Relaxed structures: C2/m TaAs2(20-1) on Pm-3n V3Si(100)

4 cells of TaAs2(20-1) on 4 of V3Si(100), with [010] along [011]; the film is strained by −2.8% and −3.0% in the plane and +1.4% along its normal. The learned potential PET-MAD placed the film on the substrate, for up to three pairs of terminations. DFT then relaxed up to 6 Å on each side of the interface, with the rest of the substrate held and the rest of the film rigid, and the same atoms of each slab alone.

The interface (48 As, 20 Si, 24 Ta and 60 V atoms), relaxed in r2SCAN+rVV10:
152
Lattice="4.6735 4.6735 0 -9.3469 9.3469 0 0 0 38.4" pbc="T T F"
Si 2.333 2.335 7.216
V -3.63 4.669 7.235
V -1.048 4.669 7.237
V 1.043 4.669 7.235
V 3.626 4.669 7.237
Si -2.34 7.008 7.216
Si 2.333 7.008 7.216
V -8.304 9.342 7.235
V -5.721 9.343 7.237
V -3.63 9.342 7.235
V -1.048 9.343 7.237
Si -2.34 11.682 7.216
V -0.002 2.336 8.198
V -4.675 7.01 8.198
V -0.002 7.01 8.198
V -4.675 11.683 8.198
V -2.339 3.516 9.483
V 2.335 3.516 9.483
Si -0.002 4.672 9.514
Si 4.671 4.672 9.514
V -2.341 5.828 9.486
V 2.332 5.828 9.486
V -7.012 8.189 9.483
V -2.339 8.189 9.483
Si -4.676 9.345 9.514
Si -0.002 9.345 9.514
V -7.015 10.501 9.486
V -2.341 10.501 9.486
V 0.001 2.336 10.61
V -4.673 7.009 10.61
V 0.001 7.009 10.61
V -4.673 11.683 10.61
Si -2.337 2.337 11.788
Si 2.337 2.337 11.788
V -3.505 4.673 11.788
V -1.168 4.673 11.788
V 1.168 4.673 11.788
V 3.505 4.673 11.788
Si -7.01 7.01 11.788
Si -2.337 7.01 11.788
V -8.179 9.347 11.788
V -5.842 9.347 11.788
V -3.505 9.347 11.788
V -1.168 9.347 11.788
V -4.672 7.021 12.937
V 0.004 6.997 12.949
V 0.003 2.319 12.984
V -4.68 11.692 12.982
V -2.356 3.47 14.118
V 2.328 3.497 14.12
V -2.338 5.834 14.091
V 2.32 5.837 14.147
V -7.008 8.189 14.101
V -2.328 8.163 14.09
Si -0.013 9.337 14.099
Si -4.668 9.375 14.114
V -7.016 10.534 14.123
V -2.345 10.529 14.094
Si -0.011 4.669 14.165
Si -4.683 13.995 14.186
V -4.649 7.032 15.29
V -0.039 6.996 15.35
V -0.024 2.332 15.355
V -4.614 11.661 15.457
Si 2.34 2.349 16.337
Si -6.918 7.045 16.313
Si -2.35 6.982 16.323
V -3.547 4.648 16.372
Si 2.284 7.006 16.38
V -3.443 9.305 16.376
V -5.796 9.373 16.441
V -1.151 9.375 16.426
V -1.174 4.624 16.49
V -8.143 9.389 16.467
V 1.117 4.655 16.568
V 3.528 4.674 16.666
V 0.036 2.226 17.616
V -4.659 6.965 17.575
V -0.159 7.205 17.698
V -4.137 11.41 17.886
As -4.555 9.221 18.755
As -4.332 4.643 18.869
As -7.714 10.204 18.946
As -1.17 3.768 19.007
As 1.356 5.877 18.951
As -5.55 12.842 19.029
As -2.062 6.744 19.092
As -6.851 7.089 19.196
Ta -0.918 1.196 19.933
Ta 1.361 3.479 19.881
Ta -2.128 9.278 19.906
Ta -4.444 6.968 20.15
Ta -0.15 7.365 20.91
Ta -5.968 10.876 20.887
Ta -2.484 5.009 21.035
Ta -8.336 8.533 20.987
As -2.324 2.521 21.631
As 0.034 4.871 21.614
As -3.483 10.693 21.611
As -5.852 8.424 21.689
As 0.858 1.713 21.844
As 3.161 4.036 21.845
As -5.027 5.148 21.9
As -2.618 7.556 21.911
As -2.668 5.209 23.745
As -0.328 7.543 23.738
As -8.519 8.724 23.727
As -6.18 11.069 23.713
As -1.876 2.086 23.955
As 0.46 4.423 23.955
As -5.381 7.928 23.955
As -3.045 10.265 23.955
Ta 0.645 1.897 24.579
Ta 2.982 4.234 24.579
Ta -5.196 5.402 24.579
Ta -2.86 7.739 24.579
Ta -3.266 3.477 25.709
Ta -0.929 5.814 25.709
Ta -6.771 9.319 25.709
Ta -4.434 11.655 25.709
As -0.747 3.284 26.333
As 1.59 5.621 26.333
As -6.589 6.789 26.333
As -4.252 9.126 26.333
As 0.051 0.163 26.555
As 2.388 2.5 26.555
As -3.454 6.005 26.555
As -1.117 8.341 26.555
As -3.436 3.647 28.411
As -1.099 5.984 28.411
As -6.941 9.489 28.411
As -4.604 11.826 28.411
As -0.306 2.852 28.644
As 2.031 5.189 28.644
As -6.147 6.357 28.644
As -3.811 8.694 28.644
Ta -0.128 0.34 29.284
Ta 2.209 2.676 29.284
Ta -3.633 6.181 29.284
Ta -1.296 8.518 29.284
Ta -1.688 4.239 30.358
Ta 0.649 6.576 30.358
Ta -7.529 7.744 30.358
Ta -5.193 10.081 30.358
As -1.529 1.746 31.108
As 0.808 4.082 31.108
As -5.034 7.588 31.108
As -2.697 9.924 31.108
As -4.195 4.409 31.285
As -1.858 6.746 31.285
As -7.7 10.251 31.285
As -5.363 12.588 31.285

The strained slab of C2/m TaAs2(20-1) alone (48 As and 24 Ta atoms), relaxed in r2SCAN+rVV10:
72
Lattice="4.6735 4.6735 0 -9.3469 9.3469 0 0 0 25.6" pbc="T T F"
As -1.102 3.614 6.727
As -4.244 4.419 6.69
As 1.235 5.95 6.726
As -1.907 6.755 6.69
As -6.943 7.119 6.727
As -4.607 9.455 6.727
As -7.749 10.261 6.69
As -5.412 12.597 6.69
Ta -0.943 1.117 7.563
Ta 1.394 3.454 7.563
Ta -4.448 6.959 7.563
Ta -2.111 9.296 7.563
Ta -2.503 5.014 8.678
Ta -0.166 7.351 8.678
Ta -8.345 8.519 8.678
Ta -6.008 10.856 8.678
As -2.318 2.493 9.265
As 0.018 4.83 9.265
As -5.823 8.335 9.265
As -3.487 10.671 9.265
As 0.803 1.708 9.513
As 3.139 4.045 9.513
As -5.039 5.214 9.513
As -2.702 7.55 9.513
As -2.68 5.191 11.397
As -0.343 7.528 11.397
As -8.521 8.696 11.397
As -6.185 11.033 11.397
As -1.89 2.067 11.619
As 0.446 4.404 11.619
As -5.395 7.909 11.619
As -3.059 10.245 11.619
Ta 0.631 1.878 12.243
Ta 2.968 4.215 12.243
Ta -5.21 5.383 12.243
Ta -2.874 7.72 12.243
Ta -3.28 3.457 13.373
Ta -0.943 5.794 13.373
Ta -6.785 9.299 13.373
Ta -4.448 11.636 13.373
As -0.761 3.265 13.997
As 1.576 5.601 13.997
As -6.603 6.77 13.997
As -4.266 9.106 13.997
As 0.037 0.143 14.219
As 2.374 2.48 14.219
As -3.468 5.985 14.219
As -1.131 8.322 14.219
As -3.45 3.628 16.075
As -1.113 5.964 16.075
As -6.955 9.469 16.075
As -4.619 11.806 16.075
As -0.32 2.833 16.308
As 2.017 5.17 16.308
As -6.161 6.338 16.308
As -3.825 8.675 16.308
Ta -0.142 0.32 16.948
Ta 2.195 2.657 16.948
Ta -3.647 6.162 16.948
Ta -1.31 8.499 16.948
Ta -1.702 4.22 18.022
Ta 0.635 6.556 18.022
Ta -7.544 7.725 18.022
Ta -5.207 10.062 18.022
As -1.543 1.726 18.772
As 0.794 4.063 18.772
As -5.048 7.568 18.772
As -2.711 9.905 18.772
As -4.209 4.39 18.949
As -1.873 6.726 18.949
As -7.714 10.232 18.949
As -5.378 12.568 18.949

The interface (48 As, 20 Si, 24 Ta and 60 V atoms), relaxed in r2SCAN+rVV10:
152
Lattice="4.6735 4.6735 0 -9.3469 9.3469 0 0 0 38.4" pbc="T T F"
V -0.003 2.335 6.989
V -4.676 7.009 6.989
V -0.003 7.009 6.989
V -4.676 11.682 6.989
Si -0.001 0.001 8.08
V -2.337 3.453 8.121
V 2.337 3.453 8.121
Si -4.674 4.674 8.08
Si -0.001 4.674 8.08
V -2.337 5.894 8.131
V 2.336 5.893 8.131
V -7.01 8.127 8.121
V -2.337 8.127 8.121
Si -4.674 9.348 8.08
V -7.01 10.567 8.131
V -2.337 10.567 8.131
V 0.002 2.338 9.126
V -4.672 7.012 9.126
V 0.002 7.012 9.126
V -4.672 11.685 9.126
Si -2.336 2.34 10.426
Si 2.338 2.339 10.426
V -3.494 4.676 10.398
V -1.176 4.676 10.398
V 1.18 4.676 10.398
V 3.498 4.676 10.398
Si -7.009 7.013 10.426
Si -2.336 7.013 10.426
V -8.167 9.349 10.398
V -5.849 9.349 10.398
V -3.494 9.349 10.398
V -1.175 9.349 10.398
V 0.002 2.337 11.563
V -4.671 7.01 11.563
V 0.002 7.01 11.563
V -4.671 11.684 11.563
V -2.349 3.545 12.674
V 2.357 3.508 12.717
Si -4.686 4.692 12.73
Si -0.002 4.675 12.68
V -2.359 5.843 12.719
V 2.354 5.807 12.674
V -2.343 8.2 12.741
Si -9.326 9.329 12.709
Si -4.668 9.343 12.738
V -6.99 10.491 12.732
V -6.995 8.173 12.768
V -2.344 10.519 12.761
V 0.035 2.339 13.852
V -0.025 7.01 13.861
V -4.653 11.675 13.941
V -4.702 7.013 13.963
Si -2.334 2.353 14.877
V 1.197 4.666 14.933
V -3.539 4.667 15.041
V -1.175 4.684 14.962
V 3.543 4.687 14.986
Si -2.371 7.001 15.082
V -3.514 9.334 15.087
V -1.189 9.344 15.069
V -8.167 9.352 15.054
V -5.859 9.351 15.055
Si -6.964 11.697 15.085
Si -2.346 11.683 15.175
V 0.029 2.366 16.222
V 0.005 7.015 16.239
V -4.677 6.945 16.483
V -4.693 11.706 16.478
Si 0.046 4.741 17.078
V 2.336 5.927 17.09
Si 0.009 0.073 17.227
V -2.216 3.405 17.162
Si -4.747 9.343 17.228
V -2.329 5.717 17.33
Si -0.05 9.246 17.297
V 2.327 3.663 17.389
V -2.426 10.385 17.45
V -7.162 10.658 17.428
V -2.246 8.025 17.465
V -7.029 8.166 17.552
As 0.283 2.886 18.808
As -5.561 6.755 19.115
As -0.794 6.479 19.273
As -4.233 12.14 19.289
As -3.025 4.118 19.382
As 2.467 5.449 19.474
As -3.375 9.111 19.491
As -6.455 9.766 19.526
Ta 0.305 0.64 20.157
Ta 2.604 2.961 20.184
Ta -3.215 6.61 20.207
Ta -0.887 8.964 20.173
Ta -1.274 4.647 21.302
Ta 1.045 6.94 21.253
Ta -7.134 8.083 21.334
Ta -4.747 10.448 21.355
As -1.098 2.099 21.877
As 1.226 4.405 21.878
As -2.241 10.278 21.924
As -4.627 7.926 21.952
As -1.458 7.175 22.145
As -4.992 12.97 22.145
As -3.803 4.811 22.152
As -7.335 10.629 22.16
As -1.458 4.798 24.019
As 0.884 7.125 24.017
As -7.3 8.29 24.038
As -4.959 10.624 24.048
As -0.664 1.663 24.243
As 1.672 4 24.243
As -4.17 7.505 24.243
As -1.833 9.842 24.243
Ta -3.985 4.979 24.867
Ta -1.648 7.316 24.867
Ta -7.49 10.821 24.867
Ta -5.153 13.158 24.867
Ta -2.054 3.053 25.997
Ta 0.283 5.39 25.997
Ta -5.559 8.895 25.997
Ta -3.222 11.232 25.997
As 0.465 2.861 26.621
As 2.801 5.197 26.621
As -5.377 6.366 26.621
As -3.04 8.703 26.621
As -2.242 5.581 26.843
As 0.094 7.918 26.843
As -8.084 9.086 26.843
As -5.747 11.423 26.843
As -2.224 3.224 28.699
As 0.112 5.56 28.699
As -5.729 9.066 28.699
As -3.393 11.402 28.699
As 0.906 2.429 28.933
As 3.243 4.766 28.933
As -4.935 5.934 28.933
As -2.599 8.271 28.933
Ta -2.421 5.758 29.572
Ta -0.084 8.095 29.572
Ta -8.263 9.263 29.572
Ta -5.926 11.6 29.572
Ta -0.476 3.816 30.646
Ta 1.861 6.152 30.646
Ta -6.318 7.321 30.646
Ta -3.981 9.658 30.646
As -0.317 1.322 31.396
As 2.02 3.659 31.396
As -3.822 7.164 31.396
As -1.485 9.501 31.396
As -2.983 3.986 31.574
As -0.647 6.322 31.574
As -6.489 9.828 31.574
As -4.152 12.164 31.574

The slab of Pm-3n V3Si(100) alone (20 Si and 60 V atoms), relaxed in r2SCAN+rVV10:
80
Lattice="4.6735 4.6735 0 -9.3469 9.3469 0 0 0 24" pbc="T T F"
V -0.003 2.335 6.845
V -4.676 7.009 6.845
V -0.003 7.009 6.845
V -4.676 11.682 6.845
Si -0.001 0.001 7.936
Si -4.674 4.674 7.936
Si -0.001 4.674 7.936
Si -4.674 9.348 7.936
V -2.337 3.453 7.977
V 2.337 3.453 7.977
V -2.337 5.894 7.987
V 2.336 5.893 7.987
V -7.01 8.127 7.977
V -2.337 8.127 7.977
V -7.01 10.567 7.987
V -2.337 10.567 7.987
V 0.002 2.338 8.982
V -4.672 7.012 8.982
V 0.002 7.012 8.982
V -4.672 11.685 8.982
Si -2.336 2.34 10.282
Si 2.338 2.339 10.282
V -3.494 4.676 10.254
V -1.176 4.676 10.254
V 1.18 4.676 10.254
V 3.498 4.676 10.254
Si -7.009 7.013 10.282
Si -2.336 7.013 10.282
V -8.167 9.349 10.254
V -5.849 9.349 10.254
V -3.494 9.349 10.254
V -1.175 9.349 10.254
V 0.002 2.337 11.419
V -4.671 7.01 11.419
V 0.002 7.01 11.419
V -4.671 11.684 11.419
Si 0.002 0.001 12.58
V -2.334 3.512 12.579
V 2.339 3.515 12.575
Si -4.671 4.675 12.58
Si 0.002 4.675 12.58
V -2.335 5.834 12.576
V 2.339 5.837 12.58
V -7.007 8.185 12.581
V -2.334 8.188 12.575
Si -4.671 9.348 12.58
V -7.008 10.508 12.576
V -2.335 10.511 12.582
V 0.002 2.338 13.746
V -4.672 7.011 13.747
V 0.003 7.012 13.746
V -4.669 11.685 13.747
Si -2.334 2.337 14.868
Si 2.339 2.337 14.868
V -3.511 4.673 14.898
V -1.157 4.674 14.898
V 1.162 4.674 14.898
V 3.517 4.675 14.897
Si -7.008 7.011 14.872
Si -2.334 7.011 14.868
V -8.185 9.347 14.897
V -5.83 9.348 14.897
V -3.512 9.347 14.897
V -1.156 9.348 14.896
V 0.001 2.339 16.217
V -4.672 7.011 16.22
V 0.005 7.01 16.217
V -4.669 11.686 16.219
V -2.332 3.612 17.073
V 2.339 3.62 17.072
V -2.334 5.73 17.074
V 2.337 5.738 17.074
V -7.007 8.297 17.073
V -2.333 8.295 17.074
V -7.009 10.402 17.076
V -2.334 10.4 17.073
Si 0 0.002 17.236
Si -4.668 4.674 17.236
Si 0.002 4.675 17.237
Si -4.671 9.348 17.237
